Relaxed point defects in Pt3In2 (Pnma)

Each is one defect in a periodic cell, named by the atoms that it adds and removes. Nearby atoms may have rearranged, and its site needn't be the most stable one. Unless it was free, the lattice is the bulk crystal's, which may come from another functional.

One Pt vacancy (In24Pt35), relaxed in r2SCAN:
59
Lattice="7.5422 -5.6342 0 0 -5.6342 8.668 -7.5422 -11.2683 0" pbc="T T T"
In 4.189 -9.863 0.77
In 4.206 -4.222 0.784
Pt -5.669 -11.23 1.04
In -3.034 -9.865 0.955
Pt 1.801 -8.472 1.048
Pt 1.834 -5.623 1.037
Pt 1.84 -2.831 1.027
Pt -0.686 -15.477 1.13
Pt 1.879 -14.116 1.061
Pt 1.812 -11.256 1.064
Pt -0.705 -4.243 1.109
In -0.725 -7.087 1.246
In -0.709 -12.647 1.257
In 6.849 -7.036 1.261
In -4.513 -12.68 3.072
In 3.027 -12.686 3.093
In 3.034 -7.038 3.071
Pt -4.475 -15.491 3.22
Pt -1.933 -11.249 3.224
Pt -4.489 -9.874 3.238
In 0.389 -9.854 3.242
Pt 3.065 -9.855 3.208
Pt -1.943 -8.473 3.229
Pt -1.939 -16.889 3.296
Pt -1.944 -14.089 3.307
Pt 5.617 -8.466 3.279
Pt -1.949 -5.633 3.279
In 0.406 -15.488 3.584
In 0.419 -4.238 3.553
In -0.44 -18.32 5.138
In -0.444 -12.631 5.107
In -0.437 -7.072 5.101
Pt 1.905 -11.255 5.34
Pt 1.892 -8.461 5.33
Pt 1.909 -16.901 5.411
Pt -5.611 -14.073 5.383
Pt 1.912 -14.075 5.398
Pt -3.106 -12.661 5.446
Pt 4.446 -7.061 5.434
Pt 1.93 -5.656 5.372
Pt 4.455 -12.664 5.455
In -3.05 -15.502 5.623
In -3.065 -9.85 5.6
In 4.482 -9.855 5.594
In -6.802 -15.491 7.42
In 0.702 -9.859 7.383
In 0.641 -15.492 7.531
Pt 0.706 -12.684 7.541
Pt 0.727 -7.045 7.541
Pt -1.831 -19.703 7.622
Pt 0.724 -18.3 7.57
Pt -1.854 -11.294 7.619
Pt 5.721 -11.274 7.622
Pt -1.845 -8.43 7.63
Pt -1.801 -16.907 7.667
Pt -1.811 -14.089 7.665
In -4.166 -18.261 7.904
In -4.178 -12.75 7.907
In 3.346 -12.654 7.885
